Relaxed structures from a DFT study of SiH3(NiPr2) adsorbed on Ru(0001), with a full layer of H in fcc hollows

They can include metastable forms and reference structures, such as a clean host or a free molecule. Learned potentials proposed many of the starting structures, and made any amorphous part.

A slab (C6H33NRu64Si), relaxed in r2SCAN+rVV10 with the first 32 atoms held:
105
Lattice="10.788 0 0 -5.394 9.3427 0 0 0 28" pbc="T T F"
Ru 0 1.557 5
Ru 2.697 1.557 5
Ru 5.394 1.557 5
Ru 8.091 1.557 5
Ru -1.349 3.893 5
Ru 1.349 3.893 5
Ru 4.045 3.893 5
Ru 6.743 3.893 5
Ru -2.697 6.229 5
Ru 0 6.229 5
Ru 2.697 6.229 5
Ru 5.394 6.229 5
Ru -4.045 8.564 5
Ru -1.349 8.564 5
Ru 1.349 8.564 5
Ru 4.045 8.564 5
Ru 1.349 0.779 7.126
Ru 4.045 0.779 7.126
Ru 6.743 0.779 7.126
Ru 9.44 0.779 7.126
Ru 0 3.114 7.126
Ru 2.697 3.114 7.126
Ru 5.394 3.114 7.126
Ru 8.091 3.114 7.126
Ru -1.349 5.45 7.126
Ru 1.349 5.45 7.126
Ru 4.045 5.45 7.126
Ru 6.743 5.45 7.126
Ru -2.697 7.786 7.126
Ru 0 7.786 7.126
Ru 2.697 7.786 7.126
Ru 5.394 7.786 7.126
Ru 0.005 1.555 9.232
Ru 2.702 1.554 9.232
Ru 5.4 1.555 9.231
Ru 8.097 1.555 9.23
Ru -1.343 3.89 9.232
Ru 1.353 3.89 9.232
Ru 4.05 3.89 9.233
Ru 6.748 3.89 9.233
Ru -2.692 6.225 9.232
Ru 0.005 6.226 9.234
Ru 2.702 6.226 9.233
Ru 5.399 6.226 9.232
Ru -4.041 8.562 9.231
Ru -1.343 8.561 9.233
Ru 1.353 8.561 9.234
Ru 4.05 8.562 9.231
Ru 1.355 0.776 11.335
Ru 4.053 0.777 11.336
Ru 6.751 0.778 11.335
Ru 9.448 0.775 11.337
Ru 0.008 3.11 11.338
Ru 2.704 3.109 11.339
Ru 5.402 3.109 11.339
Ru 8.099 3.11 11.338
Ru -1.342 5.445 11.339
Ru 1.357 5.445 11.338
Ru 4.053 5.446 11.338
Ru 6.75 5.446 11.337
Ru -2.69 7.778 11.335
Ru 0.007 7.779 11.34
Ru 2.707 7.781 11.337
Ru 5.401 7.782 11.337
H 5.414 0.015 12.354
H -1.337 2.329 12.375
H 1.359 2.332 12.375
H 4.053 2.331 12.377
H 6.753 2.329 12.377
H -2.686 4.664 12.375
H 0.008 4.67 12.374
H 2.708 4.663 12.375
H 5.405 4.665 12.374
H -4.038 7.003 12.371
H -1.362 6.989 12.369
H 1.374 6.993 12.362
H 4.057 7.002 12.377
H -5.386 9.336 12.374
H -2.684 9.334 12.354
H 2.706 9.341 12.365
H -0.098 7.811 14.06
H 4.191 0.23 14.334
H -3.301 8.299 14.647
H 2.274 8.28 14.639
H 1.807 0.704 14.713
H 1.345 5.985 14.767
H 6.642 0.347 14.906
C 0.219 7.782 15.118
C 1.454 8.672 15.246
C -3.104 9.207 15.222
C 3.791 0.108 15.349
H -0.319 5.687 15.288
C 0.551 6.331 15.433
H 3.628 2.253 15.584
N -0.914 8.273 15.904
C 4.073 1.403 16.109
H 5.145 1.581 16.204
H -3.569 9.101 16.205
H 1.783 8.716 16.288
H 0.913 6.208 16.458
H 3.642 1.368 17.113
H -1.803 6.273 17.463
Si -1.256 7.655 17.478
H -2.261 8.546 18.103
H -0.046 7.629 18.345

A slab (C6H33NRu64Si), relaxed in r2SCAN+rVV10 with the first 32 atoms held:
105
Lattice="10.788 0 0 -5.394 9.3427 0 0 0 28" pbc="T T F"
Ru 0 1.557 5
Ru 2.697 1.557 5
Ru 5.394 1.557 5
Ru 8.091 1.557 5
Ru -1.349 3.893 5
Ru 1.349 3.893 5
Ru 4.045 3.893 5
Ru 6.743 3.893 5
Ru -2.697 6.229 5
Ru 0 6.229 5
Ru 2.697 6.229 5
Ru 5.394 6.229 5
Ru -4.045 8.564 5
Ru -1.349 8.564 5
Ru 1.349 8.564 5
Ru 4.045 8.564 5
Ru 1.349 0.779 7.126
Ru 4.045 0.779 7.126
Ru 6.743 0.779 7.126
Ru 9.44 0.779 7.126
Ru 0 3.114 7.126
Ru 2.697 3.114 7.126
Ru 5.394 3.114 7.126
Ru 8.091 3.114 7.126
Ru -1.349 5.45 7.126
Ru 1.349 5.45 7.126
Ru 4.045 5.45 7.126
Ru 6.743 5.45 7.126
Ru -2.697 7.786 7.126
Ru 0 7.786 7.126
Ru 2.697 7.786 7.126
Ru 5.394 7.786 7.126
Ru 0.007 1.553 9.244
Ru 2.698 1.552 9.248
Ru 5.396 1.556 9.225
Ru 8.097 1.556 9.226
Ru -1.345 3.887 9.225
Ru 1.354 3.889 9.233
Ru 4.051 3.888 9.224
Ru 6.747 3.89 9.238
Ru -2.695 6.227 9.225
Ru 0.004 6.225 9.231
Ru 2.703 6.225 9.23
Ru 5.4 6.226 9.225
Ru -4.041 8.565 9.247
Ru -1.344 8.562 9.232
Ru 1.353 8.562 9.229
Ru 4.051 8.562 9.232
Ru 4.064 0.773 11.335
Ru 6.748 0.777 11.33
Ru 9.437 0.773 11.338
Ru 0.002 3.118 11.336
Ru 2.711 3.121 11.339
Ru 5.399 3.11 11.334
Ru 8.101 3.109 11.335
Ru -1.345 5.446 11.331
Ru 1.356 5.449 11.335
Ru 4.052 5.444 11.332
Ru 6.749 5.447 11.335
Ru -2.684 7.772 11.332
Ru 0.01 7.78 11.335
Ru 2.7 7.779 11.334
Ru 5.396 7.772 11.335
Ru 1.355 0.774 11.4
H -2.572 9.274 12.345
H 8.094 0 12.371
H -1.324 2.317 12.382
H 4.031 2.317 12.382
H 6.753 2.335 12.37
H 1.361 2.491 12.354
H -2.691 4.664 12.373
H -0.002 4.673 12.369
H 2.716 4.671 12.375
H 5.408 4.667 12.372
H -4.039 7.024 12.374
H -1.33 6.992 12.369
H 1.357 7.003 12.376
H 4.047 6.989 12.363
H 0.016 9.337 12.374
H 5.266 9.258 12.356
H 1.357 0.689 13.402
H 5.318 7.455 14.412
H -2.824 7.458 14.643
Si 1.305 1.248 14.833
H -1.777 8.871 14.814
H 0.122 2.138 14.86
H 2.586 1.972 15.001
C -2.246 8.045 15.359
H 4.006 7.038 15.518
C 5.038 7.39 15.466
H 9.87 0.093 15.643
H -1.442 7.417 15.75
H 5.67 6.636 15.941
N 1.117 0.001 15.98
C 5.17 8.751 16.146
C -3.132 8.566 16.489
H 3.514 0.91 17.025
H -3.55 7.701 17.011
C 3.066 0.035 17.501
C 4.771 8.693 17.618
H 3.753 8.312 17.717
H -1.521 8.775 17.921
H 10.213 0.342 18.069
H 5.429 8.027 18.181
H 2.426 0.38 18.314

A slab (C6H33NRu64Si), relaxed in r2SCAN+rVV10 with the first 32 atoms held:
105
Lattice="10.788 0 0 -5.394 9.3427 0 0 0 28" pbc="T T F"
Ru 0 1.557 5
Ru 2.697 1.557 5
Ru 5.394 1.557 5
Ru 8.091 1.557 5
Ru -1.349 3.893 5
Ru 1.349 3.893 5
Ru 4.045 3.893 5
Ru 6.743 3.893 5
Ru -2.697 6.229 5
Ru 0 6.229 5
Ru 2.697 6.229 5
Ru 5.394 6.229 5
Ru -4.045 8.564 5
Ru -1.349 8.564 5
Ru 1.349 8.564 5
Ru 4.045 8.564 5
Ru 1.349 0.779 7.126
Ru 4.045 0.779 7.126
Ru 6.743 0.779 7.126
Ru 9.44 0.779 7.126
Ru 0 3.114 7.126
Ru 2.697 3.114 7.126
Ru 5.394 3.114 7.126
Ru 8.091 3.114 7.126
Ru -1.349 5.45 7.126
Ru 1.349 5.45 7.126
Ru 4.045 5.45 7.126
Ru 6.743 5.45 7.126
Ru -2.697 7.786 7.126
Ru 0 7.786 7.126
Ru 2.697 7.786 7.126
Ru 5.394 7.786 7.126
Ru 0.006 1.554 9.231
Ru 2.702 1.555 9.232
Ru 5.399 1.554 9.232
Ru 8.096 1.554 9.233
Ru -1.344 3.89 9.232
Ru 1.353 3.89 9.233
Ru 4.05 3.89 9.232
Ru 6.747 3.89 9.232
Ru -2.691 6.226 9.23
Ru 0.005 6.226 9.233
Ru 2.702 6.226 9.233
Ru 5.4 6.227 9.229
Ru -4.041 8.562 9.234
Ru -1.344 8.561 9.232
Ru 1.353 8.562 9.234
Ru 4.051 8.561 9.232
Ru 1.355 0.776 11.338
Ru 4.053 0.775 11.338
Ru 6.75 0.776 11.338
Ru 9.448 0.775 11.337
Ru 0.008 3.106 11.335
Ru 2.705 3.107 11.336
Ru 5.404 3.108 11.336
Ru 8.098 3.109 11.338
Ru -1.344 5.447 11.335
Ru 1.357 5.448 11.339
Ru 4.054 5.449 11.335
Ru 6.751 5.447 11.335
Ru -2.689 7.78 11.338
Ru 0.007 7.782 11.338
Ru 2.706 7.782 11.339
Ru 5.402 7.78 11.338
H -0.004 4.654 12.35
H -1.339 2.332 12.375
H 1.354 2.333 12.376
H 4.053 2.328 12.372
H 6.755 2.331 12.377
H -2.691 4.665 12.373
H 2.728 4.665 12.354
H 5.41 4.669 12.36
H -4.035 7.001 12.375
H -1.336 6.999 12.376
H 1.36 7.022 12.367
H 4.052 6.999 12.379
H -5.382 9.336 12.374
H -2.687 9.336 12.374
H 0.008 9.338 12.375
H 2.708 9.336 12.374
H 1.353 5.389 14.087
H 2.428 3.612 14.369
H -1.028 4.912 14.64
H 4.828 3.179 14.713
H 4.509 4.922 14.65
H -0.097 7.213 14.792
H -0.001 3.505 14.922
C 1.024 5.413 15.142
C 4.337 4.01 15.227
C -0.212 4.523 15.257
H 1.563 7.508 15.331
C 2.842 3.745 15.377
C 0.691 6.863 15.463
H 3.033 1.603 15.614
N 2.147 4.915 15.938
C 2.586 2.448 16.144
H 4.813 4.126 16.204
H 1.517 2.26 16.253
H -0.551 4.482 16.296
H 0.321 6.979 16.486
H 3.03 2.489 17.141
Si 2.473 5.519 17.521
H 2.982 6.915 17.523
H 3.501 4.647 18.133
H 1.263 5.503 18.389

A slab (C6H33NRu64Si), relaxed in rev-vdW-DF2 with the first 32 atoms held:
105
Lattice="10.8452 0 0 -5.4226 9.3922 0 0 0 28.1484" pbc="T T F"
Ru 0 1.565 5.027
Ru 2.711 1.565 5.027
Ru 5.423 1.565 5.027
Ru 8.134 1.565 5.027
Ru -1.356 3.914 5.027
Ru 1.356 3.914 5.027
Ru 4.066 3.914 5.027
Ru 6.779 3.914 5.027
Ru -2.711 6.262 5.027
Ru 0 6.262 5.027
Ru 2.711 6.262 5.027
Ru 5.423 6.262 5.027
Ru -4.066 8.609 5.027
Ru -1.356 8.609 5.027
Ru 1.356 8.609 5.027
Ru 4.066 8.609 5.027
Ru 1.356 0.783 7.164
Ru 4.066 0.783 7.164
Ru 6.779 0.783 7.164
Ru 9.49 0.783 7.164
Ru 0 3.131 7.164
Ru 2.711 3.131 7.164
Ru 5.423 3.131 7.164
Ru 8.134 3.131 7.164
Ru -1.356 5.479 7.164
Ru 1.356 5.479 7.164
Ru 4.066 5.479 7.164
Ru 6.779 5.479 7.164
Ru -2.711 7.827 7.164
Ru 0 7.827 7.164
Ru 2.711 7.827 7.164
Ru 5.423 7.827 7.164
Ru 0.005 1.563 9.28
Ru 2.716 1.563 9.28
Ru 5.428 1.563 9.279
Ru 8.14 1.563 9.278
Ru -1.35 3.91 9.281
Ru 1.36 3.91 9.28
Ru 4.072 3.911 9.282
Ru 6.783 3.91 9.282
Ru -2.706 6.258 9.28
Ru 0.005 6.259 9.281
Ru 2.717 6.259 9.281
Ru 5.428 6.259 9.281
Ru -4.063 8.607 9.28
Ru -1.351 8.607 9.28
Ru 1.36 8.607 9.281
Ru 4.072 8.607 9.28
Ru 1.361 0.78 11.393
Ru 4.074 0.782 11.393
Ru 6.787 0.782 11.393
Ru 9.497 0.779 11.396
Ru 0.007 3.127 11.397
Ru 2.718 3.126 11.398
Ru 5.43 3.126 11.398
Ru 8.141 3.126 11.397
Ru -1.35 5.475 11.397
Ru 1.363 5.475 11.396
Ru 4.074 5.475 11.397
Ru 6.785 5.475 11.396
Ru -2.705 7.821 11.393
Ru 0.006 7.821 11.396
Ru 2.721 7.823 11.395
Ru 5.429 7.823 11.396
H 5.442 0.011 12.422
H -1.345 2.342 12.443
H 1.366 2.344 12.443
H 4.074 2.344 12.444
H 6.788 2.341 12.445
H -2.7 4.69 12.443
H 0.008 4.694 12.442
H 2.72 4.69 12.444
H 5.432 4.69 12.442
H -4.058 7.042 12.442
H -1.362 7.031 12.439
H 1.374 7.033 12.433
H 4.077 7.04 12.444
H -5.415 9.387 12.442
H -2.702 9.382 12.425
H 2.719 9.39 12.435
H -0.126 7.916 14.203
H 4.226 0.281 14.386
H 1.868 0.883 14.815
H 2.292 8.201 14.764
H 1.163 5.975 14.932
H -3.336 8.505 14.868
H 6.802 0.311 15.029
C 0.194 7.878 15.268
C 2.34 0.058 15.371
C 3.859 0.251 15.429
C 1.505 8.668 15.379
H 3.781 2.423 15.497
H -0.526 5.829 15.482
C 0.405 6.403 15.606
N -0.894 8.482 16.049
C 4.223 1.595 16.074
H 5.312 1.74 16.104
H 1.903 0.043 16.381
H 1.849 8.694 16.425
H 0.771 6.264 16.636
H 3.839 1.658 17.103
H -1.955 6.642 17.729
Si -1.25 7.96 17.669
H -2.124 8.989 18.294
H 0 7.827 18.48

A slab (C6H33NRu64Si), relaxed in vdW-DF2 with the first 32 atoms held:
105
Lattice="11.1785 0 0 -5.5893 9.6809 0 0 0 29.0136" pbc="T T F"
Ru 0 1.613 5.181
Ru 2.795 1.613 5.181
Ru 5.589 1.613 5.181
Ru 8.384 1.613 5.181
Ru -1.398 4.034 5.181
Ru 1.398 4.034 5.181
Ru 4.191 4.034 5.181
Ru 6.987 4.034 5.181
Ru -2.795 6.455 5.181
Ru 0 6.455 5.181
Ru 2.795 6.455 5.181
Ru 5.589 6.455 5.181
Ru -4.191 8.874 5.181
Ru -1.398 8.874 5.181
Ru 1.398 8.874 5.181
Ru 4.191 8.874 5.181
Ru 1.398 0.807 7.384
Ru 4.191 0.807 7.384
Ru 6.987 0.807 7.384
Ru 9.782 0.807 7.384
Ru 0 3.227 7.384
Ru 2.795 3.227 7.384
Ru 5.589 3.227 7.384
Ru 8.384 3.227 7.384
Ru -1.398 5.647 7.384
Ru 1.398 5.647 7.384
Ru 4.191 5.647 7.384
Ru 6.987 5.647 7.384
Ru -2.795 8.068 7.384
Ru 0 8.068 7.384
Ru 2.795 8.068 7.384
Ru 5.589 8.068 7.384
Ru 0.005 1.611 9.566
Ru 2.8 1.611 9.565
Ru 5.595 1.611 9.565
Ru 8.39 1.611 9.565
Ru -1.392 4.03 9.567
Ru 1.403 4.03 9.566
Ru 4.197 4.03 9.567
Ru 6.992 4.03 9.567
Ru -2.789 6.45 9.565
Ru 0.006 6.45 9.566
Ru 2.8 6.451 9.567
Ru 5.595 6.451 9.567
Ru -4.188 8.871 9.565
Ru -1.392 8.871 9.564
Ru 1.403 8.871 9.566
Ru 4.197 8.871 9.566
Ru 1.402 0.805 11.744
Ru 4.198 0.806 11.742
Ru 6.994 0.806 11.745
Ru 9.787 0.803 11.748
Ru 0.007 3.223 11.749
Ru 2.801 3.222 11.75
Ru 5.596 3.222 11.749
Ru 8.39 3.222 11.748
Ru -1.392 5.644 11.748
Ru 1.403 5.643 11.748
Ru 4.198 5.644 11.748
Ru 6.993 5.644 11.748
Ru -2.79 8.06 11.742
Ru 0.006 8.061 11.742
Ru 2.802 8.063 11.747
Ru 5.595 8.063 11.748
H 5.601 0.005 12.752
H -1.39 2.416 12.772
H 1.405 2.416 12.774
H 4.196 2.416 12.775
H 6.993 2.415 12.774
H -2.787 4.836 12.771
H 0.005 4.84 12.773
H 2.799 4.835 12.772
H 5.596 4.836 12.771
H -4.185 7.261 12.772
H -1.4 7.253 12.765
H 1.407 7.254 12.766
H 4.198 7.258 12.773
H -5.584 9.677 12.77
H -2.79 9.673 12.751
H 2.799 9.678 12.768
H 4.103 0.162 14.849
H -0.291 8.169 14.77
H 1.71 0.641 15.262
H 2.126 8.551 15.279
H -3.545 8.589 15.428
H 6.771 0.345 15.514
H 1.041 6.277 15.541
H 3.546 2.358 15.78
C 0.039 8.179 15.816
C 3.753 0.192 15.885
C 1.342 9.012 15.888
C -3.353 9.573 15.863
H -0.623 6.117 16.123
C 0.291 6.709 16.21
C 4.041 1.617 16.415
H 5.113 1.825 16.41
N -1.072 8.8 16.597
H 1.698 9.078 16.919
H -3.778 9.596 16.87
H 0.673 6.616 17.23
H 3.671 1.746 17.435
Si -1.355 8.399 18.277
H -2.003 7.077 18.461
H -2.237 9.435 18.852
H -0.078 8.366 19.033
